Relaxed structures: Cu2SnSb

Superlattices of Cu2SnSb and Cu2SnBi were built with (0001) interfaces. Each has n planes of Sb and then n of Bi, and n was varied. Indices refer to the conventional cell of the ordered crystal (P-6m2). Each stands free: its atoms and lattice relaxed, so the two kinds of layer share one in-plane lattice. The two pure crystals are given unstrained, in the same structure.

Cu2SnSb (P-6m2), relaxed in r2SCAN (VASP):
{"group": "P-6m2", "cell": {"a": 4.171, "c": 5.05}, "sites": [["Cu", "2i", "2/3", "1/3", 0.2509], ["Sb", "1d", "1/3", "2/3", 0.5], ["Sn", "1a", 0, 0, 0]]}

Cu4Sn2BiSb (P-6m2), 1 + 1 superlattice, relaxed in PBEsol (GPAW):
{"group": "P-6m2", "cell": {"a": 4.186, "c": 10.085}, "sites": [["Bi", "1a", 0, 0, 0], ["Cu", "2i", "2/3", "1/3", 0.1303], ["Cu", "2i", "2/3", "1/3", 0.3771], ["Sb", "1b", 0, 0, 0.5], ["Sn", "2h", "1/3", "2/3", 0.2534]]}

Cu4Sn2BiSb (P-6m2), 2 + 2 superlattice, relaxed in r2SCAN (VASP):
{"group": "P-6m2", "cell": {"a": 4.211, "c": 20.363}, "sites": [["Bi", "2g", 0, 0, 0.1268], ["Cu", "2i", "2/3", "1/3", 0.0613], ["Cu", "2i", "2/3", "1/3", 0.1923], ["Cu", "2i", "2/3", "1/3", 0.3155], ["Cu", "2i", "2/3", "1/3", 0.4383], ["Sb", "2g", 0, 0, 0.3767], ["Sn", "1c", "1/3", "2/3", 0], ["Sn", "1d", "1/3", "2/3", 0.5], ["Sn", "2h", "1/3", "2/3", 0.2533]]}

Cu4Sn2BiSb (P-6m2), 2 + 2 superlattice, relaxed in PBEsol (GPAW):
{"group": "P-6m2", "cell": {"a": 4.183, "c": 20.201}, "sites": [["Bi", "2g", 0, 0, 0.1267], ["Cu", "2i", "2/3", "1/3", 0.0615], ["Cu", "2i", "2/3", "1/3", 0.192], ["Cu", "2i", "2/3", "1/3", 0.3153], ["Cu", "2i", "2/3", "1/3", 0.4382], ["Sb", "2g", 0, 0, 0.3767], ["Sn", "1c", "1/3", "2/3", 0], ["Sn", "1d", "1/3", "2/3", 0.5], ["Sn", "2h", "1/3", "2/3", 0.2533]]}
